Relaxed point defects in Cu2MgSiS4 (I-42m)

Each is one defect in a periodic cell, named by the atoms that it adds and removes. Nearby atoms may have rearranged, and its site needn't be the most stable one. Unless it was free, the lattice is the bulk crystal's, which may come from another functional.

One Cu vacancy (Cu15Mg8S32Si8), relaxed in r2SCAN:
63
Lattice="-10.7825 0 0 0 -10.7825 0 16.1737 16.1737 10.2291" pbc="T T T"
Si -8.092 -8.056 0.024
Si -2.691 -8.118 0.024
Si -8.103 -2.699 0
Si -2.679 -2.692 0
Mg 0.026 -5.461 0.064
Mg -0.026 0.07 0.064
S -3.921 -6.862 1.277
S 1.478 -6.944 1.331
S -6.881 -3.906 1.287
S -1.48 -3.917 1.288
S -3.901 -1.485 1.287
S 1.48 -1.474 1.288
S -6.861 1.471 1.277
S -1.478 1.553 1.331
Cu 2.67 -5.409 2.536
Cu -2.67 0.018 2.536
Cu -2.677 -5.417 2.579
Cu -5.391 -2.696 2.557
Cu 0 -2.696 2.561
Cu 2.677 0.026 2.579
Cu -5.391 2.696 2.554
S -4.18 -4.186 3.827
S 1.225 -4.166 3.838
S -1.225 -1.226 3.838
S 4.18 -1.206 3.827
S -4.169 1.216 3.827
S 1.143 1.218 3.784
S -1.143 4.173 3.784
S 4.169 4.176 3.827
Si 0.031 0.005 5.091
Si 5.388 0.016 5.115
Mg -2.626 2.721 5.05
Mg 2.626 2.67 5.05
Si -0.031 5.386 5.091
Si 5.395 5.375 5.115
Mg 2.705 8.09 5.127
Mg 8.077 8.084 5.127
S 4.16 1.236 6.385
S 9.571 1.202 6.392
S 1.212 4.19 6.392
S 6.623 4.155 6.385
S 4.19 6.594 6.41
S 9.567 6.612 6.41
S 1.215 9.562 6.41
S 6.592 9.579 6.41
Cu 5.391 2.696 7.672
Cu 10.782 2.696 7.651
Cu 2.693 5.383 7.676
Cu 8.079 5.393 7.667
Cu 5.391 8.087 7.693
Cu 10.782 8.087 7.672
Cu 2.703 10.78 7.667
Cu 8.089 10.79 7.676
S 9.29 3.897 8.933
S 12.257 6.872 8.934
S 9.308 9.302 8.934
S 12.275 12.277 8.933
S 3.932 3.927 8.959
S 6.885 6.875 8.951
S 3.897 9.299 8.951
S 6.85 12.247 8.959
Mg 10.785 5.382 10.216
Mg 10.78 10.792 10.216
